Relaxed point defects in HfSn2O6 (Pmn21)

Each is one defect in a periodic cell, named by the atoms that it adds and removes. Nearby atoms may have rearranged, and its site needn't be the most stable one. Unless it was free, the lattice is the bulk crystal's, which may come from another functional.

Hf in place of one O atom (Hf13O71Sn24, charge +6), loosely relaxed in r2SCAN:
108
Lattice="0 0 9.5793 9.6177 0 0 0 14.3625 0" pbc="T T T"
Hf 0.052 13.217 -0.001
Hf 6.384 13.191 0.001
Sn 3.249 8.329 0.083
Hf 3.222 13.136 0.105
O 8.013 7.373 0.602
O 4.86 2.628 0.843
O 1.617 2.705 0.893
O 8.07 2.718 0.885
O 5.047 7.462 0.92
O 1.571 12.135 0.949
O 8.035 12.292 0.938
O 1.556 7.398 0.961
O 4.854 12.17 0.993
O 3.351 4.988 1.438
O 0.061 0.316 1.489
O 3.215 0.319 1.536
O 6.407 0.302 1.49
O 6.463 4.923 1.471
O 0.022 5.016 1.486
O 9.404 9.597 1.628
O 3.235 9.711 1.582
O 6.515 9.703 1.569
Sn 1.741 5.823 2.262
Hf 7.464 8.113 2.291
Hf 8.037 0.999 2.403
Hf 1.635 1.294 2.408
Hf 4.819 1.284 2.39
Sn 8.066 4.119 2.351
Sn 4.907 5.931 2.403
Sn 1.594 10.676 2.385
Sn 8.062 11.036 2.443
Sn 4.793 10.752 2.47
O 6.613 2.394 3.197
O 9.469 2.414 3.194
O 3.244 6.908 3.212
O 3.234 2.254 3.282
O 3.167 11.662 3.329
O 6.385 6.976 3.425
O 0.079 11.669 3.375
O 6.411 11.675 3.36
O 1.511 9.185 3.823
O 1.568 4.619 3.896
O 4.881 4.567 3.928
O 8.047 9.221 3.898
O 4.883 9.296 3.938
O 8.044 14.047 3.866
O 1.576 14.179 3.885
O 4.859 14.159 3.861
O 8.07 4.7 4.192
Sn 3.199 8.357 4.715
Hf 3.212 13.205 4.728
Sn 3.232 3.639 4.783
Hf 6.392 13.182 4.837
Hf 0.063 13.159 4.864
Sn 0.058 3.559 4.961
Sn 6.404 3.553 4.951
Sn 6.345 8.319 5.096
Sn 0.047 8.513 5.073
O 1.601 7.359 5.62
O 8.093 7.37 5.643
O 1.668 2.589 5.656
O 4.792 2.603 5.698
O 8.039 2.595 5.739
O 4.706 7.376 5.719
O 1.657 12.248 5.734
O 4.8 12.215 5.669
O 8.02 12.223 5.71
O 3.173 9.811 6.234
O 0.022 0.237 6.294
O 3.24 0.236 6.259
O 6.426 0.243 6.286
O 3.195 5.03 6.276
O 0.076 4.968 6.406
O 6.424 4.998 6.355
O 6.439 9.8 6.419
O 0.014 9.935 6.391
Sn 4.764 10.818 7.145
Hf 1.658 1.134 7.183
Hf 4.805 1.149 7.201
Hf 8.036 1.139 7.201
Sn 4.781 5.944 7.166
Sn 8.069 5.941 7.161
Sn 1.659 6.024 7.198
Sn 1.665 10.838 7.246
Sn 8.02 10.933 7.25
O 6.431 7.011 7.828
O 0.034 7.027 7.97
O 0.041 2.132 8.062
O 3.216 2.149 8.078
O 6.438 2.126 8.071
O 3.244 6.954 8.142
O 3.24 11.745 8.146
O 0.045 11.781 8.127
O 6.365 11.751 8.113
O 4.809 4.582 8.647
O 8.059 9.449 8.649
O 1.691 4.648 8.708
O 8.048 4.575 8.667
O 4.735 9.4 8.67
O 1.668 14.097 8.711
O 4.781 14.095 8.722
O 8.023 14.094 8.698
O 1.666 9.377 8.756
Sn 6.393 8.45 9.174
Sn 0.105 3.62 9.386
Sn 6.386 3.6 9.41
Sn 3.25 3.557 9.536
Sn 0.047 8.407 9.46

Hf in place of one O atom (Hf13O71Sn24, charge +3, atomic moments summing to 0.9 μB), loosely relaxed in r2SCAN:
108
Lattice="0 0 9.5793 9.6177 0 0 0 14.3625 0" pbc="T T T"
Sn 9.616 3.475 0.011
Sn 3.216 8.388 0.023
Sn 6.401 8.386 0.026
O 4.808 12.242 0.935
O 1.595 12.299 0.915
O 8.021 12.298 0.916
O 1.635 2.664 0.96
O 4.807 2.674 0.956
O 7.98 2.663 0.96
O 4.807 7.509 1.003
O 1.401 7.616 1.056
O 8.219 7.605 1.065
O -0.001 0.318 1.421
O 3.215 0.285 1.449
O 6.402 0.285 1.449
O 9.615 4.953 1.429
O 3.21 5.079 1.425
O 6.398 5.076 1.422
O 3.183 9.889 1.414
O 6.433 9.886 1.416
O 9.616 9.917 1.363
Hf 1.613 1.184 2.402
Hf 4.808 1.199 2.408
Hf 8.003 1.184 2.402
Sn 1.605 5.811 2.386
Sn 8.005 5.807 2.375
Sn 4.806 5.995 2.409
Sn 4.809 10.759 2.351
Sn 1.667 10.947 2.369
Sn 7.951 10.943 2.369
Hf 0.008 8.337 2.64
O 3.168 6.891 3.31
O 6.452 6.891 3.303
O 0 11.676 3.318
O -0.001 2.097 3.366
O 3.197 2.119 3.359
O 6.42 2.121 3.358
O 3.253 11.684 3.358
O 6.366 11.683 3.357
O 1.559 9.207 3.63
O 8.064 9.204 3.629
O 4.809 4.528 3.846
O 4.81 9.258 3.774
O 1.616 14.035 3.819
O 8.001 14.035 3.819
O 1.599 4.498 3.907
O 8.021 4.502 3.904
O 4.809 14.075 3.861
Sn 3.229 8.369 4.744
Sn 6.391 8.369 4.741
Sn 0 3.543 4.813
Sn 3.225 3.579 4.8
Sn 6.393 3.581 4.799
Hf -0.001 13.206 4.784
Hf 3.223 13.18 4.816
Hf 6.394 13.179 4.815
Sn 9.616 8.011 5.426
O 4.809 2.651 5.716
O 4.81 7.462 5.735
O 1.581 12.241 5.715
O 4.808 12.242 5.749
O 8.036 12.241 5.716
O 1.609 2.704 5.771
O 8.007 2.704 5.769
O 1.836 7.406 5.89
O 7.779 7.408 5.894
O 3.182 9.877 6.139
O 6.436 9.877 6.138
O 0 0.315 6.209
O 3.206 0.298 6.237
O 6.41 0.297 6.236
O -0.001 5.122 6.194
O 3.259 5.015 6.288
O 6.359 5.015 6.289
O 9.617 9.771 6.371
Sn 4.809 10.726 7.14
Hf 1.613 1.196 7.176
Hf 4.808 1.216 7.186
Hf 8.003 1.195 7.174
Sn 1.666 5.845 7.225
Sn 7.951 5.845 7.226
Sn 4.809 6.018 7.233
Sn 1.631 10.827 7.158
Sn 7.986 10.825 7.159
O 0 6.984 7.886
O 3.203 2.121 8.132
O 6.415 2.121 8.131
O 9.616 2.071 8.146
O -0.001 11.667 8.13
O 3.232 11.675 8.109
O 6.386 11.674 8.109
O 3.183 6.831 8.263
O 6.435 6.829 8.267
O 1.679 9.312 8.578
O 4.81 9.25 8.596
O 7.938 9.31 8.583
O 1.618 14.058 8.594
O 4.809 14.085 8.62
O 7.998 14.058 8.594
O 1.571 4.482 8.683
O 4.807 4.511 8.651
O 8.045 4.484 8.685
Sn 0.001 8.47 9.244
Hf 9.617 13.227 9.529
Sn 3.222 3.572 9.573
Sn 6.393 3.57 9.571
Hf 3.227 13.187 9.554
Hf 6.39 13.186 9.555

Hf in place of one O atom (Hf13O71Sn24, charge +1, atomic moments summing to 0.8 μB), loosely relaxed in r2SCAN:
108
Lattice="0 0 9.5793 9.6177 0 0 0 14.3625 0" pbc="T T T"
Sn -0.001 3.487 0.012
Sn 3.217 3.6 0.008
Sn 6.4 3.599 0.007
Sn 3.205 8.39 0.02
Sn 6.412 8.39 0.02
O 1.647 2.627 0.933
O 7.969 2.626 0.932
O 1.423 7.661 0.946
O 8.192 7.661 0.946
O 4.808 12.248 0.934
O 1.593 12.282 0.919
O 8.023 12.282 0.919
O 4.808 2.686 0.966
O 4.808 7.514 0.998
O -0.001 0.3 1.43
O 0 4.876 1.439
O 3.208 9.922 1.374
O 6.408 9.921 1.375
O 9.617 9.899 1.399
O 3.217 0.272 1.451
O 6.399 0.271 1.451
O 3.181 5.083 1.458
O 6.436 5.082 1.457
Hf 1.614 1.189 2.393
Hf 4.808 1.198 2.4
Hf 8.002 1.188 2.393
Sn 4.809 5.982 2.407
Sn 4.808 10.761 2.357
Sn 1.655 10.904 2.368
Sn 7.961 10.904 2.368
Sn 1.569 5.857 2.461
Sn 8.048 5.855 2.458
Hf 0 8.214 2.646
O -0.001 11.705 3.312
O 3.244 11.711 3.335
O 6.372 11.711 3.335
O -0.001 2.081 3.37
O 3.201 2.099 3.364
O 6.417 2.1 3.363
O 3.243 6.872 3.367
O 6.376 6.873 3.364
O 1.608 9.22 3.576
O 8.01 9.22 3.577
O 4.809 4.484 3.841
O 4.81 9.288 3.792
O 1.62 14.055 3.826
O 7.997 14.054 3.826
O 1.608 4.439 3.915
O 8.01 4.441 3.916
O 4.808 14.085 3.864
Sn 3.22 8.37 4.743
Sn 6.399 8.37 4.743
Sn 0 3.533 4.828
Sn 3.225 3.57 4.809
Sn 6.392 3.57 4.809
Hf -0.001 13.215 4.766
Hf 3.221 13.18 4.808
Hf 6.396 13.18 4.808
Sn 0.001 7.972 5.338
O 4.808 2.636 5.727
O 1.578 12.256 5.705
O 4.808 12.256 5.742
O 8.038 12.257 5.705
O 1.61 2.678 5.785
O 8.007 2.678 5.784
O 4.809 7.506 5.78
O 1.867 7.466 5.979
O 7.751 7.464 5.977
O 3.193 9.917 6.106
O 6.424 9.917 6.105
O 0 0.309 6.227
O 0 5.119 6.2
O 3.206 0.29 6.251
O 6.41 0.29 6.251
O 3.258 5.011 6.294
O 6.359 5.01 6.295
O -0.001 9.77 6.332
Sn 4.808 10.73 7.131
Sn 1.621 10.815 7.119
Sn 7.996 10.815 7.119
Hf 1.615 1.194 7.195
Hf 4.808 1.213 7.206
Hf 8.001 1.193 7.194
Sn 1.667 5.876 7.235
Sn 7.951 5.876 7.235
Sn 4.809 6.029 7.228
O 0 6.961 7.928
O 3.21 2.122 8.146
O 6.407 2.122 8.146
O -0.001 11.684 8.107
O 3.226 11.692 8.086
O 6.391 11.691 8.086
O -0.001 2.065 8.158
O 3.201 6.809 8.289
O 6.417 6.81 8.289
O 1.685 9.349 8.546
O 7.931 9.348 8.546
O 1.579 4.46 8.65
O 4.808 9.247 8.574
O 1.617 14.058 8.612
O 4.808 14.08 8.631
O 8 14.057 8.611
O 4.808 4.517 8.661
O 8.038 4.462 8.652
Sn -0.001 8.506 9.23
Hf -0.001 13.202 9.535
Hf 3.222 13.164 9.557
Hf 6.394 13.163 9.557

Hf in place of one O atom (Hf13O71Sn24, charge +5, atomic moments summing to 0.6 μB), loosely relaxed in r2SCAN:
108
Lattice="0 0 9.5793 9.6177 0 0 0 14.3625 0" pbc="T T T"
Sn 3.229 8.338 0.052
Hf 3.226 13.125 0.096
O 8.043 7.354 0.612
O 4.85 2.646 0.854
O 1.598 2.679 0.876
O 8.043 2.698 0.871
O 1.544 7.409 0.907
O 4.907 7.392 0.854
O 1.578 12.128 0.934
O 4.871 12.119 0.95
O 8.033 12.241 0.919
O 0.056 0.289 1.493
O 3.223 0.31 1.538
O 6.396 0.285 1.496
O 6.442 4.932 1.465
O 3.262 5.003 1.493
O 9.615 4.98 1.491
O 3.233 9.715 1.569
O 6.648 9.498 1.672
O 9.466 9.564 1.651
Sn 8.029 4.087 2.346
Sn 1.659 5.923 2.338
Hf 8.035 0.986 2.395
Hf 1.631 1.288 2.399
Hf 4.818 1.29 2.395
Sn 4.879 5.974 2.382
Hf 7.919 7.915 2.449
Sn 1.614 10.699 2.401
Sn 4.813 10.714 2.445
Sn 8.046 10.962 2.431
O 6.614 2.402 3.193
O 9.462 2.397 3.197
O 3.24 6.941 3.241
O 3.224 2.252 3.282
O 6.415 7.06 3.319
O 0.062 11.704 3.325
O 3.206 11.708 3.285
O 6.399 11.698 3.311
O 1.559 4.611 3.919
O 4.887 4.589 3.916
O 1.579 9.294 3.892
O 8.015 9.354 3.937
O 8.033 14.061 3.879
O 1.579 14.181 3.881
O 4.867 14.175 3.875
O 4.844 9.341 3.954
O 8.054 4.703 4.18
Sn 3.207 8.368 4.748
Hf 3.22 13.203 4.721
Sn 3.229 3.658 4.774
Hf 0.057 13.154 4.844
Hf 6.39 13.155 4.84
Sn 0.052 3.568 4.963
Sn 6.397 3.578 4.961
Sn 0.059 8.443 4.993
Sn 6.34 8.389 5.016
O 1.634 7.36 5.635
O 8.031 7.39 5.633
O 1.665 2.601 5.675
O 4.789 2.6 5.682
O 8.03 2.599 5.738
O 4.75 7.391 5.7
O 1.654 12.226 5.698
O 4.792 12.214 5.679
O 8.031 12.203 5.693
O 0.024 0.233 6.292
O 3.227 0.237 6.263
O 6.423 0.228 6.292
O 3.217 5.039 6.275
O 3.202 9.8 6.279
O 0.041 4.991 6.394
O 6.407 5.009 6.378
O 0.019 9.849 6.381
O 6.427 9.832 6.383
Hf 1.654 1.147 7.196
Hf 4.796 1.148 7.2
Hf 8.033 1.133 7.195
Sn 1.649 6.011 7.178
Sn 4.785 5.998 7.186
Sn 8.037 5.988 7.173
Sn 1.658 10.823 7.205
Sn 4.78 10.811 7.18
Sn 8.026 10.879 7.221
O 0.03 7.033 7.948
O 6.419 7.025 7.929
O 0.027 2.134 8.061
O 6.427 2.132 8.061
O 3.221 2.152 8.097
O 3.214 6.984 8.094
O 0.041 11.773 8.092
O 3.227 11.754 8.128
O 6.394 11.772 8.085
O 1.673 4.63 8.682
O 4.779 4.605 8.659
O 8.035 4.579 8.655
O 1.664 9.41 8.741
O 4.781 9.416 8.726
O 8.03 9.452 8.679
O 1.665 14.092 8.717
O 4.787 14.092 8.722
O 8.03 14.105 8.712
Sn 0.083 3.626 9.391
Sn 6.369 3.618 9.394
Sn 0.044 8.429 9.411
Sn 6.398 8.421 9.369
Sn 3.229 3.585 9.566
Hf 0.05 13.186 9.569
Hf 6.396 13.176 9.573

Sn in place of one O atom (Hf12O71Sn25, charge +2), loosely relaxed in r2SCAN:
108
Lattice="0 0 9.5793 9.6177 0 0 0 14.3625 0" pbc="T T T"
Sn 0.001 3.62 0.009
Sn 3.224 8.362 0.02
Sn 6.391 8.361 0.014
Hf 0 13.168 0.014
Hf 3.222 13.17 0.019
Hf 6.4 13.166 0.024
O 1.604 2.706 0.947
O 4.809 2.669 0.922
O 8.015 2.706 0.948
O 1.587 12.173 0.938
O 4.808 12.203 0.947
O 8.033 12.179 0.938
O 4.807 7.447 0.96
O 7.917 7.449 1.082
O 1.694 7.455 1.087
O 0.001 0.279 1.457
O 3.206 0.285 1.464
O 6.414 0.285 1.464
O 3.242 5.035 1.478
O 6.374 5.034 1.478
O -0.001 5.06 1.504
O 3.169 9.83 1.512
O 6.442 9.826 1.501
Sn 9.606 8.584 1.567
Hf 1.613 1.222 2.372
Hf 4.81 1.231 2.387
Hf 8.006 1.223 2.372
Sn 1.658 5.889 2.413
Sn 7.958 5.886 2.414
Sn 4.808 5.992 2.433
Sn 4.815 10.731 2.389
Sn 1.672 10.885 2.519
Sn 7.966 10.861 2.507
O 9.614 7.086 3.173
O 0.002 2.106 3.346
O 3.201 2.144 3.325
O 6.419 2.146 3.325
O 0.008 11.757 3.329
O 3.206 6.865 3.391
O 6.41 6.862 3.393
O 3.273 11.728 3.369
O 6.367 11.721 3.361
O 4.81 9.249 3.818
O 1.637 14.106 3.833
O 7.988 14.109 3.836
O 1.588 4.524 3.895
O 4.809 4.505 3.855
O 8.03 4.523 3.896
O 1.557 9.321 3.915
O 8.047 9.323 3.944
O 4.813 14.132 3.873
Sn 0.001 3.528 4.796
Sn 3.221 3.577 4.788
Sn 6.398 3.576 4.789
Sn 3.216 8.366 4.793
Sn 6.398 8.361 4.802
Hf 3.238 13.229 4.821
Hf 6.387 13.22 4.815
Hf 0.002 13.314 4.759
Sn 9.613 8.343 4.891
O 4.809 2.636 5.722
O 1.625 2.655 5.736
O 7.995 2.654 5.735
O 1.609 7.408 5.711
O 8.006 7.4 5.717
O 1.563 12.27 5.664
O 4.812 12.275 5.733
O 8.062 12.268 5.666
O 4.805 7.484 5.778
O 3.221 9.923 6.133
O 6.392 9.918 6.144
O 0 4.975 6.223
O 3.25 5.031 6.244
O 6.365 5.03 6.246
O 0.003 0.326 6.263
O 3.201 0.29 6.296
O 6.419 0.287 6.293
O 0.001 9.659 6.52
Sn 1.635 5.873 7.124
Sn 7.983 5.872 7.126
Sn 1.691 10.921 7.118
Sn 7.926 10.918 7.12
Hf 1.609 1.227 7.234
Hf 4.812 1.215 7.222
Hf 8.011 1.222 7.23
Sn 4.807 6.009 7.218
Sn 4.807 10.75 7.159
O 0.001 6.799 7.939
O 6.416 2.147 8.149
O 3.169 6.882 8.135
O 6.446 6.883 8.133
O 0.001 11.664 8.104
O 3.266 11.802 8.055
O 6.352 11.798 8.059
O 0 2.143 8.162
O 3.207 2.147 8.15
Sn 0.005 8.685 8.507
O 1.905 9.418 8.467
O 7.72 9.417 8.473
O 1.602 4.532 8.661
O 4.81 4.54 8.65
O 8.016 4.534 8.663
O 4.806 9.311 8.661
O 1.6 14.061 8.656
O 4.811 14.116 8.703
O 8.02 14.06 8.656
Sn 3.216 3.615 9.577
Sn 6.402 3.613 9.577

Sn in place of one O atom (Hf12O71Sn25, charge +4), loosely relaxed in r2SCAN:
108
Lattice="0 0 9.5793 9.6177 0 0 0 14.3625 0" pbc="T T T"
Sn 3.208 8.392 0.001
Sn 6.407 8.391 0.001
Hf 9.616 12.451 0.04
Sn 0.003 0.911 0.323
O 1.489 2.624 0.915
O 4.807 2.628 0.89
O 8.127 2.624 0.914
O 4.807 7.441 0.909
O 1.576 7.531 0.964
O 8.039 7.532 0.964
O 1.696 12.235 1.028
O 7.919 12.235 1.027
O 4.808 12.323 0.974
O 9.617 10.145 1.201
O 3.21 9.856 1.436
O 6.405 9.855 1.436
O 3.082 0.365 1.485
O 6.531 0.365 1.484
O 3.181 5.025 1.452
O 6.433 5.025 1.452
O 9.616 5.135 1.478
Hf 4.807 1.118 2.307
Sn 1.616 6.033 2.392
Sn 4.807 5.981 2.351
Sn 7.999 6.033 2.392
Sn 1.633 10.714 2.434
Sn 7.982 10.715 2.434
Sn 4.808 10.754 2.368
Hf 1.752 1.388 2.701
Hf 7.863 1.388 2.697
O 3.216 6.899 3.302
O 6.399 6.899 3.302
O 9.617 11.672 3.313
O 9.616 2.145 3.363
O 3.361 2.189 3.408
O 6.255 2.188 3.409
O 9.616 6.863 3.362
O 3.216 11.66 3.353
O 6.399 11.66 3.354
O 1.616 4.49 3.807
O 7.999 4.49 3.807
O 1.591 9.246 3.816
O 8.024 9.247 3.816
O 4.808 9.276 3.81
O 4.807 14.044 3.813
O 4.808 4.598 3.879
O 1.597 14.118 3.868
O 8.019 14.117 3.866
Sn 3.234 3.705 4.834
Sn 6.381 3.704 4.834
Sn 9.616 3.695 4.798
Sn 3.229 8.349 4.756
Sn 6.386 8.349 4.756
Sn 9.616 8.324 4.772
Hf 3.228 13.11 4.783
Hf 6.388 13.112 4.783
Hf 9.616 13.107 4.786
O 1.599 2.65 5.673
O 8.016 2.652 5.677
O 4.807 7.425 5.705
O 1.619 7.465 5.711
O 7.996 7.464 5.711
O 1.601 12.218 5.711
O 8.013 12.218 5.711
O 4.807 2.747 5.804
O 4.808 12.243 5.754
O 9.616 0.282 6.226
O 3.262 9.83 6.195
O 6.352 9.829 6.196
O 9.616 9.8 6.162
O 3.237 0.259 6.272
O 6.378 0.259 6.273
O 3.193 5.095 6.291
O 6.421 5.095 6.291
O 9.616 5.077 6.285
Hf 1.643 1.159 7.053
Hf 7.973 1.159 7.055
Sn 1.647 10.659 7.061
Sn 7.968 10.659 7.061
Hf 4.807 1.265 7.222
Sn 4.807 6.024 7.216
Sn 1.611 6.055 7.183
Sn 8.004 6.054 7.182
Sn 4.807 10.778 7.211
O 9.616 11.537 7.97
O 3.132 2.086 8.147
O 6.482 2.086 8.148
O 3.206 6.931 8.138
O 6.409 6.931 8.138
O 9.616 6.899 8.145
O 3.161 11.735 8.102
O 6.455 11.735 8.101
O 0 2.093 8.23
O 4.807 4.491 8.613
O 1.636 4.552 8.616
O 7.979 4.552 8.617
O 1.616 9.295 8.593
O 7.999 9.295 8.594
O 4.808 9.341 8.662
O 1.406 14.057 8.738
O 8.21 14.059 8.74
O 4.807 14.153 8.714
Sn 9.616 3.868 9.533
Sn 9.616 8.415 9.541
Sn 3.206 3.594 9.556
Sn 6.409 3.594 9.556
Hf 3.202 13.192 9.573
Hf 6.413 13.192 9.573

Sn in place of one O atom (Hf12O71Sn25, charge +6), loosely relaxed in r2SCAN:
108
Lattice="0 0 9.5793 9.6177 0 0 0 14.3625 0" pbc="T T T"
Sn 3.209 8.385 0.008
Sn 6.406 8.384 0.008
Sn 0.018 1.092 0.056
Hf 9.612 12.377 0.088
Hf 3.212 13.175 0.062
Hf 6.403 13.175 0.061
O 4.806 2.572 0.846
O 1.368 2.438 0.899
O 8.266 2.431 0.891
O 4.806 7.417 0.902
O 1.574 7.523 0.972
O 8.04 7.523 0.973
O 4.81 12.339 1.029
O 1.687 12.25 1.095
O 7.918 12.235 1.092
O 9.617 10.16 1.196
O 3.21 9.858 1.435
O 6.401 9.851 1.44
O 6.562 0.359 1.548
O 3.168 4.965 1.462
O 6.446 4.965 1.461
O 9.615 5.101 1.528
O 3.046 0.364 1.557
Hf 4.808 1.085 2.315
Sn 4.807 5.971 2.341
Sn 1.624 6.048 2.402
Sn 7.99 6.049 2.404
Sn 4.807 10.72 2.396
Sn 1.637 10.69 2.457
Sn 7.975 10.687 2.458
Hf 1.805 1.41 2.822
Hf 7.811 1.4 2.801
O 9.613 2.133 3.315
O 3.225 6.889 3.304
O 6.389 6.89 3.303
O 9.616 11.64 3.347
O 3.427 2.221 3.418
O 6.201 2.217 3.418
O 9.617 6.843 3.383
O 3.219 11.637 3.375
O 6.395 11.635 3.379
O 1.633 4.484 3.787
O 7.983 4.488 3.789
O 1.595 9.22 3.823
O 8.02 9.218 3.824
O 4.807 9.256 3.829
O 4.808 14.027 3.825
O 4.809 4.63 3.891
O 1.586 14.127 3.926
O 8.034 14.123 3.915
Sn 9.616 3.737 4.743
Sn 3.258 3.734 4.833
Sn 6.36 3.733 4.831
Sn 3.23 8.339 4.775
Sn 6.384 8.339 4.774
Sn 9.617 8.322 4.782
Hf 9.616 13.044 4.825
Hf 3.237 13.071 4.798
Hf 6.381 13.075 4.798
O 1.607 2.593 5.528
O 8.011 2.61 5.55
O 4.807 7.408 5.715
O 1.614 7.457 5.724
O 8.001 7.457 5.723
O 1.614 12.207 5.742
O 8.002 12.206 5.74
O 4.81 2.753 5.835
O 4.81 12.238 5.788
O 3.268 9.828 6.218
O 6.347 9.825 6.219
O 9.616 9.802 6.169
O 3.263 0.244 6.282
O 6.362 0.248 6.285
O 9.614 0.219 6.302
O 0 5.033 6.307
O 3.182 5.075 6.318
O 6.429 5.077 6.316
Hf 1.662 1.195 6.928
Hf 7.959 1.206 6.936
Sn 1.649 10.64 7.082
Sn 7.966 10.64 7.081
Hf 4.809 1.252 7.248
Sn 4.807 6.029 7.226
Sn 1.613 6.058 7.188
Sn 8 6.057 7.185
Sn 4.808 10.779 7.24
O 0.005 2.23 8.025
O 9.616 11.538 7.984
O 3.084 2.076 8.134
O 6.53 2.071 8.144
O 3.146 11.754 8.148
O 6.47 11.756 8.144
O 9.615 6.824 8.2
O 3.204 6.917 8.153
O 6.411 6.914 8.155
O 1.663 4.535 8.645
O 4.805 4.47 8.595
O 7.948 4.532 8.64
O 1.609 9.271 8.6
O 8.005 9.272 8.6
O 4.808 9.34 8.679
O 4.806 14.174 8.785
O 1.336 14.099 8.913
O 8.304 14.094 8.94
Sn 3.228 3.579 9.535
Sn 6.381 3.582 9.534
Sn 9.613 3.963 9.519
Sn 9.616 8.403 9.552

Sn in place of one O atom (Hf12O71Sn25, charge +3, atomic moments summing to 0.8 μB), loosely relaxed in r2SCAN:
108
Lattice="0 0 9.5793 9.6177 0 0 0 14.3625 0" pbc="T T T"
Sn 0.001 3.608 0.005
Sn 3.221 8.357 0.03
Sn 6.396 8.357 0.027
Hf 0 13.187 0.013
Hf 3.226 13.18 0.018
Hf 6.394 13.178 0.02
O 1.608 2.708 0.949
O 4.81 2.673 0.923
O 8.012 2.708 0.949
O 1.588 12.183 0.936
O 4.809 12.199 0.947
O 8.031 12.186 0.937
O 1.624 7.449 1.024
O 7.99 7.446 1.023
O 4.808 7.453 0.967
O 0.001 0.287 1.453
O 3.207 0.287 1.464
O 6.412 0.287 1.464
O 0 5.048 1.5
O 3.247 5.049 1.458
O 6.37 5.048 1.458
O 3.162 9.817 1.522
O 6.453 9.816 1.515
Sn 9.613 8.571 1.66
Hf 1.614 1.227 2.374
Hf 4.81 1.234 2.389
Hf 8.004 1.227 2.374
Sn 1.658 5.87 2.391
Sn 7.958 5.869 2.391
Sn 4.809 5.994 2.435
Sn 4.812 10.723 2.384
Sn 1.686 10.909 2.507
Sn 7.939 10.898 2.501
O 9.617 7.072 3.18
O 3.2 2.143 3.33
O 6.419 2.144 3.33
O 0.002 11.723 3.308
O 0.001 2.1 3.354
O 3.188 6.888 3.356
O 6.429 6.886 3.359
O 3.28 11.72 3.375
O 6.347 11.717 3.371
O 4.81 9.261 3.833
O 1.635 14.085 3.82
O 7.986 14.086 3.822
O 1.591 4.53 3.893
O 4.809 4.515 3.853
O 8.028 4.529 3.894
O 1.533 9.298 3.861
O 8.078 9.298 3.874
O 4.811 14.13 3.876
Sn 0.001 3.536 4.792
Sn 3.222 3.581 4.788
Sn 6.397 3.581 4.788
Sn 3.213 8.363 4.788
Sn 6.404 8.361 4.792
Hf 3.24 13.231 4.823
Hf 6.382 13.228 4.82
Hf 0.001 13.311 4.758
Sn 9.616 8.337 4.904
O 4.809 2.643 5.722
O 1.622 2.668 5.74
O 7.997 2.667 5.74
O 1.606 7.424 5.734
O 8.011 7.421 5.737
O 1.56 12.254 5.654
O 4.811 12.259 5.735
O 8.06 12.253 5.656
O 4.807 7.48 5.76
O 0.002 0.323 6.249
O 0.001 4.998 6.215
O 3.256 5.044 6.239
O 6.362 5.044 6.239
O 3.194 9.89 6.171
O 6.423 9.886 6.179
O 3.2 0.289 6.291
O 6.419 0.288 6.289
O 0 9.648 6.539
Sn 1.641 5.861 7.126
Sn 7.978 5.861 7.127
Sn 1.686 10.938 7.137
Sn 7.932 10.937 7.14
Hf 1.609 1.227 7.226
Hf 4.811 1.222 7.218
Hf 8.01 1.225 7.224
Sn 4.809 6.022 7.219
Sn 4.809 10.738 7.156
O 0.001 6.779 7.988
O 3.205 2.142 8.148
O 6.416 2.142 8.147
O 3.162 6.904 8.13
O 6.456 6.905 8.129
O 0.001 11.673 8.106
O 3.269 11.782 8.068
O 6.35 11.78 8.071
O 0.001 2.131 8.163
Sn 0.003 8.663 8.48
O 4.81 4.545 8.642
O 1.831 9.456 8.571
O 7.792 9.456 8.575
O 1.603 14.054 8.646
O 8.017 14.054 8.646
O 1.603 4.527 8.658
O 8.017 4.527 8.658
O 4.808 9.31 8.67
O 4.81 14.112 8.694
Sn 3.219 3.611 9.572
Sn 6.4 3.61 9.571
